Relaxed point defects in Li2In2BeMg5Te10 (P1)

Each is one defect in a periodic cell, named by the atoms that it adds and removes. Nearby atoms may have rearranged, and its site needn't be the most stable one. Unless it was free, the lattice is the bulk crystal's, which may come from another functional.

One interstitial Mg atom (Be3In6Li6Mg16Te30, charge +1, atomic moments summing to 0.6 μB), relaxed in r2SCAN+rVV10:
61
Lattice="-6.3551 -7.0163 -7.0668 -9.5256 7.0422 -0.0455 6.3413 0.0407 -14.2318" pbc="T T T"
Mg -3.157 -4.125 -19.825
Te -1.516 -6.245 -19.298
Mg -6.255 -1.392 -18.462
Te 1.745 -3.628 -17.778
Te -4.913 -3.71 -17.681
Mg -9.588 1.367 -17.12
Be -3.248 1.472 -16.964
Te -1.693 -0.434 -16.377
Te -7.826 -0.618 -16.34
In -3.238 -2.725 -15.626
In -6.166 4.231 -15.634
Te -4.539 2.036 -15.009
Te -1.585 -4.844 -14.929
Te 1.623 2.161 -14.937
Li -3.27 -6.884 -14.244
Li -6.31 0.083 -14.208
Li -0.012 0.112 -14.206
Te 1.602 -2.019 -13.576
Te -1.569 5.048 -13.531
Te -4.74 -1.979 -13.434
Mg -6.162 -4.301 -12.875
Mg -2.967 2.759 -12.781
Mg -9.468 2.853 -12.825
Te -7.834 0.797 -12.123
Te -4.501 -6.297 -11.901
Te -1.355 0.703 -11.924
Mg -9.436 -1.316 -11.512
Mg 3.185 -1.257 -11.416
Mg -3.1 -1.351 -11.265
Te -7.996 -3.583 -10.928
Te -4.757 3.546 -10.747
Te -1.684 -3.714 -10.612
Be -12.668 1.349 -10.008
Be -0.059 1.336 -9.976
Mg -6.349 1.363 -9.915
Te -11.195 -0.576 -9.461
Te 1.474 -0.508 -9.307
Te -4.76 -0.726 -9.171
In -2.98 4.154 -8.646
In -6.328 -3.066 -8.525
In -0.075 -2.713 -8.531
Te -1.398 1.947 -8.005
Te -4.368 -5.178 -7.937
Te -7.985 2.139 -7.717
Li -9.807 -0.004 -7.252
Li -6.263 -6.948 -7.141
Li -3.268 0.112 -7.113
Te -4.676 5.149 -6.644
Te -8.003 -1.906 -6.251
Te -1.594 -1.925 -6.347
Mg -12.485 2.802 -5.824
Mg -6.209 3.125 -5.763
Mg -8.029 0.69 -5.034
Te -4.999 0.727 -5.021
Te -10.896 0.772 -4.728
Mg 0.089 -1.301 -4.247
Mg -6.262 -1.6 -4.102
Te -8.065 3.359 -3.532
Mg -3.279 1.416 -2.947
Te -1.548 -0.61 -2.141
In -6.299 4.261 -1.43

One interstitial In atom (Be3In7Li6Mg15Te30, charge +3), loosely relaxed in r2SCAN+rVV10:
61
Lattice="-6.3551 -7.0163 -7.0668 -9.5256 7.0422 -0.0455 6.3413 0.0407 -14.2318" pbc="T T T"
Mg -3.173 -4.271 -19.968
Te -1.5 -6.274 -19.244
Mg -6.29 -1.271 -18.443
Te -4.956 -3.684 -17.841
Te 1.624 -3.461 -17.802
Mg -0.021 -5.598 -17.072
Be -3.197 1.426 -17.086
Te -1.649 -0.407 -16.382
Te -7.851 -0.57 -16.264
In -3.046 -2.765 -16.066
In -6.177 4.207 -15.703
Te -4.499 2.054 -15.089
Te 1.56 2.166 -15.063
Te -1.701 -4.911 -14.951
Li -6.206 0.146 -14.303
Li 0.016 0.066 -14.194
Te 1.679 -2.035 -13.551
Te -4.538 -2.141 -13.478
Te -1.599 5.068 -13.476
Mg -6.105 -4.477 -12.882
Mg -0.123 -3.967 -12.934
Mg -2.978 2.776 -12.846
Te -7.968 0.829 -12.053
Te -1.334 0.753 -11.92
Te -4.504 -6.386 -11.832
In -6.336 -1.309 -11.573
Mg 3.2 -1.253 -11.36
Mg -2.85 -1.405 -11.276
Mg -9.775 -1.266 -11.314
Te -7.897 -3.491 -10.702
Te -4.686 3.587 -10.742
Te -1.633 -3.785 -10.579
Be -12.737 1.368 -9.963
Be -0.004 1.371 -9.987
Mg -6.421 1.683 -9.826
Te -4.826 -0.696 -9.285
Te 1.479 -0.474 -9.29
Te -11.284 -0.469 -9.179
In -3.015 4.228 -8.561
In 0.007 -2.716 -8.504
In -6.284 -3.036 -8.271
Te -1.341 2.044 -8.031
Te -4.501 -5.088 -7.901
Te -8.021 2.148 -7.719
Li -6.309 -6.986 -7.086
Li 3.061 -0.001 -7.109
Li -9.633 0.06 -7.077
Li -2.985 0.142 -7.141
Te -4.751 4.994 -6.504
Te -8.018 -2.052 -6.389
Te -1.621 -2.003 -6.382
Mg -12.499 2.735 -5.682
Mg -6.331 2.873 -5.655
Te -4.756 0.684 -5.251
Te -10.864 0.718 -4.762
Mg -6.345 -1.322 -4.28
Mg -9.466 5.628 -4.29
Te -8.077 3.325 -3.516
Mg -3.412 1.143 -2.971
Te -1.51 -0.62 -2.118
In -6.44 4.277 -1.435

Te in place of one Li atom (Be3In6Li5Mg15Te31, charge +1), loosely relaxed in r2SCAN+rVV10:
60
Lattice="-6.3551 -7.0163 -7.0668 -9.5256 7.0422 -0.0455 6.3413 0.0407 -14.2318" pbc="T T T"
Mg -3.246 -4.384 -19.867
Te -1.511 -6.378 -19.245
Mg -6.321 -1.44 -18.49
Te 1.647 -3.461 -17.788
Te -4.886 -3.687 -17.709
Mg -0.046 -5.612 -17.088
Be -3.125 1.479 -17.022
Te -7.873 -0.614 -16.355
Te -1.721 -0.443 -16.404
In -3.196 -2.725 -15.642
In -6.196 4.238 -15.646
Te -4.529 2.051 -15.088
Te 1.548 2.11 -15.018
Te -1.601 -4.878 -14.93
Li -6.287 0.097 -14.299
Li -3.223 -6.945 -14.182
Li -0.083 0.058 -14.218
Te 1.593 -2.026 -13.556
Te -1.62 5.074 -13.57
Te -4.738 -1.96 -13.469
Mg -6.147 -4.253 -12.824
Mg -9.494 2.844 -12.847
Mg -3.006 2.78 -12.821
Te -7.829 0.783 -12.216
Te -4.505 -6.268 -11.851
Te -1.347 0.774 -11.91
Mg -9.423 -1.265 -11.464
Mg -3.062 -1.317 -11.352
Mg 3.157 -1.332 -11.361
Te -7.889 -3.488 -10.71
Te -4.717 3.545 -10.73
Te -1.679 -3.643 -10.617
Be -3.196 -5.509 -9.95
Be -0.035 1.411 -9.958
Mg -6.437 1.486 -9.982
Te -11.341 -0.54 -9.457
Te 1.501 -0.415 -9.293
Te -4.696 -0.559 -9.241
In -6.119 -2.826 -8.641
In 0.052 -2.683 -8.565
In -3.042 4.208 -8.551
Te -1.361 2.037 -7.973
Te -4.507 -5.007 -7.94
Te -8.014 2.163 -7.866
Li -3.104 0.103 -7.171
Li -6.308 -6.917 -7.131
Te -10.048 -0.783 -6.746
Te -4.737 5.015 -6.475
Te -1.507 -1.911 -6.381
Te -7.666 -2.469 -6.256
Mg -3.02 -4.093 -5.75
Mg -6.324 2.841 -5.815
Te -4.702 0.754 -5.13
Te -11.101 0.839 -4.56
Mg -9.403 5.7 -4.261
Mg -6.246 -1.234 -4.146
Te -8.06 3.317 -3.61
Mg -3.22 1.393 -2.946
Te -1.52 -0.624 -2.121
In -6.436 4.19 -1.485

Te in place of one Li atom (Be3In6Li5Mg15Te31, charge -1), loosely relaxed in r2SCAN+rVV10:
60
Lattice="-6.3551 -7.0163 -7.0668 -9.5256 7.0422 -0.0455 6.3413 0.0407 -14.2318" pbc="T T T"
Mg -3.065 -4.082 -19.958
Te -1.531 -6.252 -19.295
Mg -6.212 -1.373 -18.706
Te 1.602 -3.455 -17.898
Te -4.932 1.052 -17.938
Te -4.849 -3.673 -17.771
Mg -9.513 1.405 -17.168
Be -2.994 1.494 -16.67
Te -7.907 -0.755 -16.456
Te -1.589 -0.495 -16.361
In -3.161 -2.731 -15.694
In -6.238 4.172 -15.708
Te -1.585 -4.925 -14.97
Te 1.594 2.175 -14.97
Te -4.524 2.1 -14.779
Li -6.308 0.025 -14.394
Li 0.022 0.07 -14.201
Te 1.593 -2.085 -13.558
Te -1.689 4.987 -13.591
Te -4.711 -2.002 -13.506
Mg -9.489 2.769 -12.858
Mg -6.176 -4.277 -12.845
Mg -2.97 2.787 -12.605
Te -7.847 0.672 -12.267
Te -4.574 -6.328 -11.922
Te -1.317 0.713 -11.902
Mg -9.477 -1.353 -11.446
Mg -3.036 -1.4 -11.36
Mg 3.169 -1.253 -11.419
Te -7.88 -3.529 -10.736
Te -4.813 3.554 -10.687
Te -1.676 -3.745 -10.637
Be -12.748 1.361 -10.041
Mg -6.412 1.357 -10.036
Be 0.006 1.387 -9.972
Te -11.254 -0.534 -9.46
Te -4.671 -0.661 -9.277
Te 1.492 -0.496 -9.295
In -9.45 4.208 -8.605
In -6.193 -2.887 -8.519
In -3.113 4.16 -8.519
Te -4.548 -5.065 -8.004
Te -1.371 1.99 -8.002
Te -7.983 1.992 -7.899
Li -3.078 -0.019 -7.177
Li -6.312 -6.966 -7.141
Li 3.139 0.026 -7.133
Te -7.922 -1.95 -6.584
Te -1.533 -2.127 -6.388
Te -11.012 0.145 -6.375
Te -4.813 4.926 -6.446
Mg -12.437 2.568 -5.832
Mg -6.357 2.703 -5.793
Te -4.668 0.678 -5.109
Mg -6.382 -1.323 -4.369
Mg -9.434 5.609 -4.294
Te -8.037 3.269 -3.543
Mg -3.222 1.388 -2.922
Te -1.537 -0.683 -2.141
In -6.371 4.274 -1.5

Te in place of one Li atom (Be3In6Li5Mg15Te31, charge -3), loosely relaxed in r2SCAN+rVV10:
60
Lattice="-6.3551 -7.0163 -7.0668 -9.5256 7.0422 -0.0455 6.3413 0.0407 -14.2318" pbc="T T T"
Mg -3.221 -4.118 -19.858
Te -1.788 -6.274 -18.95
Mg -6.389 -1.242 -18.614
Te -5.033 -3.632 -17.734
Te 1.636 -3.207 -17.508
Mg 0.049 -5.492 -17.11
Be -3.199 1.42 -17.017
Te -7.943 -0.65 -16.387
Te -1.719 -0.425 -16.295
In -3.254 -2.708 -15.703
In -6.035 4.469 -15.552
Te 1.716 2.022 -15.057
Te -4.57 2.084 -15.074
Te -1.593 -4.826 -14.935
Li -3.283 -6.866 -14.266
Li -6.298 0.059 -14.345
Li -0.002 0.079 -14.186
Te -1.515 4.889 -13.701
Te -4.768 -2.022 -13.482
Te 1.693 -1.949 -13.444
Mg -6.181 -4.344 -12.909
Mg -2.923 2.69 -12.895
Mg -9.375 2.905 -12.943
Te -7.887 0.734 -12.292
Te -4.478 -6.312 -11.896
Te -1.415 0.616 -11.919
Mg -9.604 -1.343 -11.757
Te -8.146 -3.532 -11.257
Mg -3.235 -1.397 -11.202
Mg -6.398 5.622 -11.201
Te -4.732 3.401 -10.809
Te -1.573 -3.676 -10.747
Be -12.437 1.22 -10.138
Mg -6.402 1.225 -10.022
Be -0.097 1.371 -10.024
Te -11.06 -0.699 -9.479
Te -4.985 -0.916 -9.186
Te 1.356 -0.5 -9.22
In -3.082 4.106 -8.617
In -6.617 -3.669 -8.441
In -0.161 -2.772 -8.417
Te -3.547 -4.637 -8.128
Te -1.436 1.909 -8.052
Te -8.055 2.072 -7.914
Li -3.291 -0.053 -7.275
Li -9.796 0.098 -7.087
Te -4.978 4.96 -6.736
Te -5.41 -5.637 -6.254
Te -8.177 -1.944 -6.316
Te -1.577 -1.915 -6.149
Mg -6.376 2.718 -5.796
Mg -12.622 2.813 -5.405
Te -4.781 0.634 -5.103
Te -10.915 0.786 -4.668
Mg -6.528 -1.299 -4.28
Mg -9.377 5.726 -4.119
Te -8.049 3.283 -3.585
Mg -3.084 1.345 -3.074
Te -1.282 -0.432 -1.894
In -6.238 4.103 -1.562

Te in place of one Li atom (Be3In6Li5Mg15Te31, charge -2, atomic moments summing to 0.6 μB), loosely relaxed in r2SCAN+rVV10:
60
Lattice="-6.3551 -7.0163 -7.0668 -9.5256 7.0422 -0.0455 6.3413 0.0407 -14.2318" pbc="T T T"
Mg -3.268 -4.177 -19.844
Te -1.731 -6.291 -19.075
Mg -6.32 -1.359 -18.556
Te -4.999 -3.692 -17.668
Te 1.548 -3.365 -17.665
Mg -0.052 -5.584 -17.069
Be -3.275 1.421 -17.054
Te -7.917 -0.655 -16.391
Te -1.788 -0.434 -16.299
In -6.138 4.31 -15.687
In -3.246 -2.746 -15.64
Te -4.58 2.048 -15.065
Te 1.604 2.042 -15.002
Te -1.63 -4.909 -14.906
Li -6.273 0.023 -14.343
Li -0.081 0.052 -14.173
Te -1.562 5.048 -13.653
Te 1.644 -2.01 -13.567
Te -4.764 -2.038 -13.428
Mg -9.293 2.778 -13.008
Mg -2.933 2.789 -12.898
Mg -6.149 -4.355 -12.776
Te -7.835 0.619 -12.251
Te -4.473 -6.417 -11.984
Te -1.407 0.716 -11.89
Mg -9.432 -1.505 -11.534
Mg -3.121 -1.4 -11.254
Mg 3.083 -1.378 -11.299
Te -1.467 -3.691 -10.844
Te -7.888 -3.641 -10.752
Te -4.73 3.505 -10.81
Be -12.405 1.198 -10.299
Mg -6.388 1.367 -10.045
Be -0.084 1.355 -9.947
Te -11.08 -0.69 -9.452
Te 1.396 -0.525 -9.255
Te -4.762 -0.627 -9.196
In -3.056 4.116 -8.612
In -0.128 -2.78 -8.473
Te -3.618 -4.507 -8.45
In -6.463 -2.916 -8.189
Te -1.393 1.958 -7.953
Te -8.021 2.083 -7.896
Li -3.171 0.021 -7.152
Li 3.146 -0.029 -7.208
Li -9.875 0.208 -7.107
Te -5.66 -5.411 -6.745
Te -4.795 4.882 -6.567
Te -1.598 -2.004 -6.218
Te -8.368 -1.855 -6.182
Mg -6.36 2.708 -5.755
Mg -12.761 2.75 -5.666
Te -4.766 0.613 -5.05
Te -11.045 0.811 -4.705
Mg -6.536 -1.308 -4.218
Mg -9.416 5.664 -4.18
Te -8.069 3.257 -3.569
Mg -3.149 1.255 -2.94
Te -1.367 -0.616 -1.947
In -6.32 4.161 -1.514

Te in place of one Mg atom (Be3In6Li6Mg14Te31, charge +4), relaxed in r2SCAN+rVV10:
60
Lattice="-6.3551 -7.0163 -7.0668 -9.5256 7.0422 -0.0455 6.3413 0.0407 -14.2318" pbc="T T T"
Mg -3.151 -4.211 -19.899
Te -1.516 -6.282 -19.29
Mg -6.237 -1.363 -18.331
Te 1.569 -3.442 -17.905
Te -4.876 -3.717 -17.725
Be -3.266 1.034 -17.232
Mg -0.08 -5.599 -17.106
Te -1.715 -0.582 -16.387
Te -7.872 -0.55 -16.239
In 3.132 -2.593 -15.762
In -3.198 -2.868 -15.641
Te -4.178 2.518 -15.389
Te -1.587 -4.999 -14.89
Te 1.433 2.15 -14.891
Li -0.097 -0.006 -14.235
Li -6.432 -0.178 -14.037
Te 1.591 -2.066 -13.543
Te -4.631 -2.009 -13.428
Te -1.668 5.22 -13.327
Mg -6.077 -4.293 -12.834
Mg -9.515 2.836 -12.839
Mg -2.793 2.777 -12.773
Te -7.941 0.756 -12.054
Te -4.497 -6.356 -11.854
Te -1.294 0.676 -11.909
Mg 3.208 -1.273 -11.432
Mg -2.992 -1.399 -11.285
Mg -9.512 -1.319 -11.273
Te -7.835 -3.46 -10.782
Te -4.697 3.519 -10.848
Te -1.665 -3.776 -10.564
Mg -6.163 1.303 -10.089
Be 0.052 1.348 -10.009
Be -12.748 1.378 -9.947
Te -11.273 -0.507 -9.288
Te 1.553 -0.496 -9.306
Te -4.604 -0.702 -9.151
In -2.839 4.049 -8.824
In -0.093 -2.588 -8.568
In -6.183 -2.901 -8.54
Te -1.257 1.943 -8.007
Te -7.889 2.154 -7.951
Te -4.568 -5.088 -7.95
Li -3.014 0.079 -7.165
Li -9.596 -0.021 -7.141
Li 3.06 0.033 -7.106
Te -4.586 4.957 -6.661
Te -7.971 -2.091 -6.556
Te -1.572 -2.056 -6.301
Mg -12.568 2.701 -5.774
Te -6.362 2.992 -5.739
Te -4.768 0.791 -5.096
Te -10.929 0.647 -4.901
Mg -6.542 -1.399 -4.333
Mg -0.02 -1.235 -4.186
Te -8.535 3.362 -2.937
Mg -3.319 1.733 -2.816
Te -1.732 -0.421 -2.215
In -6.364 4.393 -1.128
Li -0.052 0.082 -0.131

Te in place of one Mg atom (Be3In6Li6Mg14Te31, charge +2), loosely relaxed in r2SCAN+rVV10:
60
Lattice="-6.3551 -7.0163 -7.0668 -9.5256 7.0422 -0.0455 6.3413 0.0407 -14.2318" pbc="T T T"
Mg -3.147 -4.215 -19.888
Te -1.519 -6.299 -19.279
Mg -6.242 -1.344 -18.449
Te 1.6 -3.446 -17.828
Te -4.88 -3.686 -17.727
Mg -0.069 -5.595 -17.1
Be -3.299 1.295 -17.05
Te -1.741 -0.486 -16.368
Te -7.839 -0.55 -16.336
In -6.256 4.204 -15.672
In -3.212 -2.775 -15.636
Te -4.561 2.047 -15.084
Te -1.611 -4.93 -14.911
Te 1.522 2.123 -14.934
Li -0.097 0.036 -14.208
Li -6.299 0.093 -14.216
Te 1.579 -2.046 -13.557
Te -4.729 -1.969 -13.456
Te -1.606 5.084 -13.481
Mg -2.974 2.756 -12.86
Mg -6.128 -4.255 -12.809
Mg -9.501 2.838 -12.843
Te -7.915 0.73 -12.15
Te -4.513 -6.294 -11.859
Te -1.355 0.741 -11.903
Mg 3.164 -1.273 -11.419
Mg -3.057 -1.351 -11.343
Mg -9.492 -1.298 -11.286
Te -4.721 3.563 -10.782
Te -7.875 -3.498 -10.716
Te -1.712 -3.716 -10.614
Mg -6.274 1.374 -10.094
Be -12.738 1.409 -9.957
Be 0 1.394 -9.998
Te -11.238 -0.466 -9.28
Te 1.5 -0.467 -9.297
Te -4.673 -0.658 -9.201
In -2.89 4.156 -8.737
In -0.106 -2.623 -8.585
In -6.198 -2.88 -8.51
Te -1.305 2.003 -7.991
Te -8.057 2.077 -8.013
Te -4.539 -5.046 -7.93
Li -3.049 0.084 -7.224
Li -6.312 -6.961 -7.134
Li -9.638 -0.028 -7.067
Li 3.069 0.068 -7.114
Te -4.566 5.07 -6.602
Te -7.947 -2.078 -6.473
Te -1.578 -2.011 -6.323
Mg -12.553 2.739 -5.726
Te -6.347 2.862 -5.719
Te -4.66 0.623 -5.049
Te -10.899 0.727 -4.801
Mg -6.493 -1.396 -4.235
Mg 0.092 -1.314 -4.229
Te -8.204 3.333 -3.312
Mg -3.175 1.475 -2.79
Te -1.567 -0.655 -2.133
In -6.32 4.312 -1.347

Te in place of one Mg atom (Be3In6Li6Mg14Te31, charge +3, atomic moments summing to 0.6 μB), relaxed in r2SCAN+rVV10:
60
Lattice="-6.3551 -7.0163 -7.0668 -9.5256 7.0422 -0.0455 6.3413 0.0407 -14.2318" pbc="T T T"
Mg -3.151 -4.217 -19.875
Te -1.515 -6.298 -19.284
Mg -6.276 -1.367 -18.403
Te 1.583 -3.445 -17.878
Te -4.895 -3.705 -17.722
Be -3.299 1.126 -17.159
Mg -0.07 -5.6 -17.104
Te -1.747 -0.554 -16.37
Te -7.821 -0.517 -16.261
In 3.213 -2.743 -15.702
In -3.23 -2.835 -15.622
Te -4.38 2.258 -15.235
Te -1.599 -4.966 -14.9
Te 1.475 2.12 -14.89
Li -0.113 -0.002 -14.215
Li -6.197 0.154 -14.196
Te 1.588 -2.062 -13.562
Te -4.718 -1.969 -13.448
Te -1.649 5.132 -13.44
Mg -6.114 -4.269 -12.816
Mg -9.487 2.818 -12.843
Mg -2.912 2.754 -12.811
Te -7.856 0.753 -12.122
Te -4.513 -6.327 -11.868
Te -1.344 0.7 -11.902
Mg 3.185 -1.282 -11.429
Mg -3.046 -1.388 -11.319
Mg -9.455 -1.282 -11.279
Te -4.688 3.564 -10.771
Te -7.854 -3.477 -10.733
Te -1.689 -3.761 -10.602
Be -12.744 1.378 -9.964
Mg -6.218 1.371 -10.047
Be 0.01 1.368 -10.003
Te -11.252 -0.501 -9.301
Te 1.513 -0.487 -9.309
Te -4.643 -0.675 -9.168
In -2.844 4.143 -8.736
In -0.125 -2.598 -8.578
In -6.182 -2.893 -8.517
Te -1.29 1.98 -7.991
Te -4.55 -5.078 -7.948
Te -7.999 2.125 -7.936
Li -6.37 -6.95 -7.181
Li -3.063 0.112 -7.173
Li -9.624 -0.055 -7.112
Li 3.059 0.048 -7.122
Te -4.555 5.065 -6.604
Te -7.955 -2.097 -6.508
Te -1.601 -2.021 -6.313
Mg -12.56 2.712 -5.758
Te -6.373 2.969 -5.686
Te -4.752 0.744 -5.037
Te -10.931 0.661 -4.866
Mg -6.525 -1.402 -4.274
Mg 0.055 -1.312 -4.221
Te -8.303 3.28 -3.231
Mg -3.238 1.604 -2.775
Te -1.647 -0.559 -2.198
In -6.346 4.319 -1.272

Te in place of one Mg atom (Be3In6Li6Mg14Te31, charge +1, atomic moments summing to 0.6 μB), loosely relaxed in r2SCAN+rVV10:
60
Lattice="-6.3551 -7.0163 -7.0668 -9.5256 7.0422 -0.0455 6.3413 0.0407 -14.2318" pbc="T T T"
Mg -3.161 -4.195 -19.927
Te -1.538 -6.281 -19.287
Mg -6.212 -1.342 -18.482
Te 1.589 -3.426 -17.838
Te -4.878 -3.695 -17.745
Mg -0.065 -5.585 -17.115
Be -3.359 1.301 -17.023
Te -7.804 -0.527 -16.387
Te -1.77 -0.483 -16.371
In -6.263 4.192 -15.667
In -3.214 -2.789 -15.644
Te -4.648 1.986 -15.049
Te 1.51 2.134 -14.972
Te -1.614 -4.946 -14.919
Li -6.36 0.041 -14.183
Li -0.095 0.042 -14.231
Te 1.56 -2.048 -13.564
Te -4.744 -2.003 -13.465
Te -1.601 5.048 -13.463
Mg -3.011 2.733 -12.882
Mg -6.153 -4.287 -12.81
Mg -9.513 2.82 -12.833
Te -7.876 0.774 -12.096
Te -4.534 -6.334 -11.88
Te -1.37 0.731 -11.928
Mg -9.496 -1.275 -11.357
Mg 3.159 -1.279 -11.425
Mg -3.078 -1.356 -11.341
Te -4.726 3.559 -10.801
Te -7.897 -3.503 -10.719
Te -1.732 -3.719 -10.618
Be -12.743 1.384 -9.983
Be -0.003 1.374 -10.022
Mg -6.371 1.471 -9.947
Te -11.257 -0.502 -9.31
Te 1.471 -0.495 -9.324
Te -4.722 -0.626 -9.238
In -2.875 4.191 -8.795
In -0.052 -2.722 -8.568
In -6.207 -2.863 -8.523
Te -1.309 2.021 -8.031
Te -4.548 -5.043 -7.948
Te -7.961 2.188 -7.794
Li -3.059 0.098 -7.289
Li 3.062 0.024 -7.145
Li -15.802 0.067 -7.136
Li -9.603 0.068 -7.13
Te -4.491 5.135 -6.693
Te -7.959 -2.051 -6.488
Te -1.606 -1.991 -6.37
Mg -12.554 2.758 -5.742
Te -5.949 3.014 -5.238
Te -4.556 0.541 -5.032
Te -10.9 0.738 -4.826
Mg -6.498 -1.352 -4.252
Mg -9.469 5.683 -4.299
Te -8.297 3.297 -3.31
Mg -3.138 1.407 -2.781
Te -1.508 -0.696 -2.079
In -6.405 4.288 -1.41

Li in place of one Te atom (Be3In6Li7Mg15Te29, charge +1), relaxed in r2SCAN+rVV10:
60
Lattice="-6.3551 -7.0163 -7.0668 -9.5256 7.0422 -0.0455 6.3413 0.0407 -14.2318" pbc="T T T"
Mg -3.047 -4.158 -19.83
Te -1.446 -6.284 -19.157
Mg -6.162 -1.383 -18.43
Te 1.652 -3.475 -17.771
Te -4.86 -3.771 -17.666
Be -3.2 1.335 -17.053
Mg -9.498 1.419 -17.024
Te -1.669 -0.539 -16.425
Te -7.805 -0.655 -16.307
In -6.096 4.227 -15.731
In -3.176 -2.77 -15.622
Te -4.513 2.004 -15.058
Te 1.696 2.158 -14.948
Te -1.562 -4.972 -14.741
Li -0.031 0.111 -14.265
Li -6.346 0.114 -14.177
Te 1.759 -1.915 -13.609
Te -1.474 4.982 -13.478
Te -4.762 -2.032 -13.431
Mg -5.847 -4.517 -13.218
Mg 0.24 -3.996 -12.793
Mg -2.957 2.736 -12.809
Te -8.057 0.674 -12.109
Mg -10.934 0.452 -12.045
Te -4.403 -6.43 -11.851
Te -1.373 0.646 -11.909
Mg -6.254 5.734 -11.402
Mg -3.148 -1.382 -11.227
Li -9.051 -1.727 -11.026
Te -4.715 3.471 -10.684
Te -1.648 -3.747 -10.608
Mg -6.387 1.302 -9.974
Be -0.045 1.312 -9.977
Be -12.704 1.357 -9.813
Te -5.003 -0.959 -9.27
Te 1.456 -0.581 -9.323
Te -11.12 -0.527 -9.294
In -6.825 -3.326 -9.038
In -9.488 4.183 -8.51
In -2.986 4.171 -8.545
Te -4.585 -4.986 -7.965
Te -1.448 1.86 -7.998
Te -7.875 2.061 -7.769
Li -3.331 -0.125 -7.265
Li -6.354 6.759 -7.308
Li -9.49 -0.056 -7.002
Li -15.671 0.057 -7.03
Te -7.802 -2.15 -6.491
Te -1.56 -2.035 -6.355
Te -4.503 4.865 -6.242
Mg -12.573 2.72 -5.756
Mg -6.223 2.727 -5.636
Te -4.469 0.746 -4.953
Te -10.883 0.733 -4.774
Mg -6.258 -1.299 -4.347
Mg -9.382 5.513 -4.276
Te -7.992 3.223 -3.5
Mg -2.916 1.515 -2.789
Te -1.32 -0.643 -2.071
In -6.301 4.231 -1.462

Li in place of one Te atom (Be3In6Li7Mg15Te29, charge +3), relaxed in r2SCAN+rVV10:
60
Lattice="-6.3551 -7.0163 -7.0668 -9.5256 7.0422 -0.0455 6.3413 0.0407 -14.2318" pbc="T T T"
Li 0.006 -6.917 -21.227
Mg -3.11 -4.28 -19.835
Te -1.492 -6.322 -19.113
Mg -6.275 -1.323 -18.382
Te -4.917 -3.7 -17.732
Te 1.596 -3.535 -17.695
Be -3.189 1.403 -17.025
Mg -9.632 1.42 -16.935
Te -1.678 -0.432 -16.295
Te -7.907 -0.663 -16.202
In -3.27 -2.61 -15.709
In -6.157 4.218 -15.644
Te -4.508 2.044 -15.057
Te 1.569 2.216 -14.913
Te -1.808 -4.883 -14.784
Li -0.011 0.107 -14.157
Li -6.264 0.231 -14.184
Mg -5.127 -4.859 -13.815
Te 1.639 -2.002 -13.546
Te -4.876 -2.109 -13.413
Li -7.898 -1.947 -13.354
Te -1.616 5.074 -13.413
Mg 0.066 -4.128 -12.826
Mg -2.968 2.743 -12.828
Te -8.092 0.613 -12.133
Te -1.381 0.684 -11.899
Te -4.235 -6.527 -11.797
Mg -10.723 -0.225 -11.692
Mg -3.068 -1.441 -11.376
Mg 3.148 -1.282 -11.328
Te -4.846 3.439 -10.815
Te -1.655 -3.721 -10.561
Mg -6.569 1.369 -9.966
Be -0.068 1.36 -9.984
Be -12.646 1.437 -9.806
Te -4.709 -0.588 -9.298
Te 1.447 -0.469 -9.203
Te -11.23 -0.441 -9.022
In -3.078 4.053 -8.786
In -0.049 -2.738 -8.44
Te -1.336 1.972 -7.976
In -5.819 -2.643 -7.926
Te -4.527 -5.05 -7.83
Te -7.953 2.179 -7.766
Li -6.199 6.645 -7.251
Li -3.086 0.06 -7.179
Li -9.518 0.137 -6.977
Te -7.986 -2.066 -6.369
Te -4.479 4.65 -6.38
Te -1.625 -2.021 -6.285
Mg -12.49 2.691 -5.578
Mg -6.324 2.706 -5.599
Te -4.739 0.544 -5.113
Te -10.854 0.677 -4.696
Mg -9.4 5.596 -4.265
Mg -6.415 -1.407 -4.155
Te -8.042 3.291 -3.468
Mg -3.557 0.96 -2.76
Te -1.446 -0.618 -2.087
In -6.436 4.307 -1.38

Li in place of one Te atom (Be3In6Li7Mg15Te29, charge -1), relaxed in r2SCAN+rVV10:
60
Lattice="-6.3551 -7.0163 -7.0668 -9.5256 7.0422 -0.0455 6.3413 0.0407 -14.2318" pbc="T T T"
Mg -3.109 -4.137 -19.825
Te -1.508 -6.307 -19.298
Mg -6.236 -1.321 -18.457
Te 1.612 -3.392 -17.823
Te -4.906 -3.68 -17.69
Mg -0.041 -5.569 -17.113
Be -3.177 1.449 -17.054
Te -7.931 -0.637 -16.382
Te -1.691 -0.397 -16.292
In -6.195 4.373 -15.732
In -3.219 -2.695 -15.599
Te -4.558 2.144 -15.127
Te -1.617 -4.882 -14.934
Li -6.312 0.147 -14.308
Li 0.076 0.162 -14.186
Li -3.36 -6.839 -14.078
Te 1.597 -2.077 -13.547
Te -1.493 4.954 -13.54
Te -4.822 -1.972 -13.445
Mg -3 2.723 -12.851
Mg -9.447 2.722 -12.842
Mg -6.632 -4.015 -12.579
Te -7.946 0.533 -12.191
Te -1.384 0.695 -11.877
Te -4.696 -6.028 -11.767
Mg -9.215 -1.942 -11.685
Mg 3.173 -1.297 -11.385
Mg -3.173 -1.385 -11.255
Te -4.822 3.429 -10.812
Te -1.643 -3.704 -10.643
Mg -6.388 1.157 -10.031
Be -12.624 1.398 -9.956
Be -0.064 1.392 -9.934
Te -11.051 -0.667 -9.56
Te 1.488 -0.458 -9.278
Te -4.974 -1.058 -9.213
In -6.567 -3.622 -8.705
In -3.136 4.139 -8.657
In 0.03 -2.763 -8.552
Li -9.315 -2.578 -8.499
Te -1.452 1.999 -7.968
Te -7.954 2.07 -7.899
Te -4.218 -5.206 -7.819
Li -3.288 -0.043 -7.315
Li -15.689 0.04 -7.174
Li -9.661 0.086 -7.077
Te -4.843 5.011 -6.61
Te -1.488 -1.935 -6.365
Te -7.92 -1.992 -6.286
Mg -6.278 2.771 -5.798
Mg -12.428 2.838 -5.673
Te -4.573 0.783 -5.054
Te -10.877 0.762 -4.721
Mg -9.364 5.743 -4.253
Mg -6.319 -1.154 -4.2
Te -8.026 3.333 -3.595
Mg -2.69 1.96 -3.3
Te -1.503 -0.463 -2.167
In -6.313 4.252 -1.54
Te -4.489 2.189 -0.94
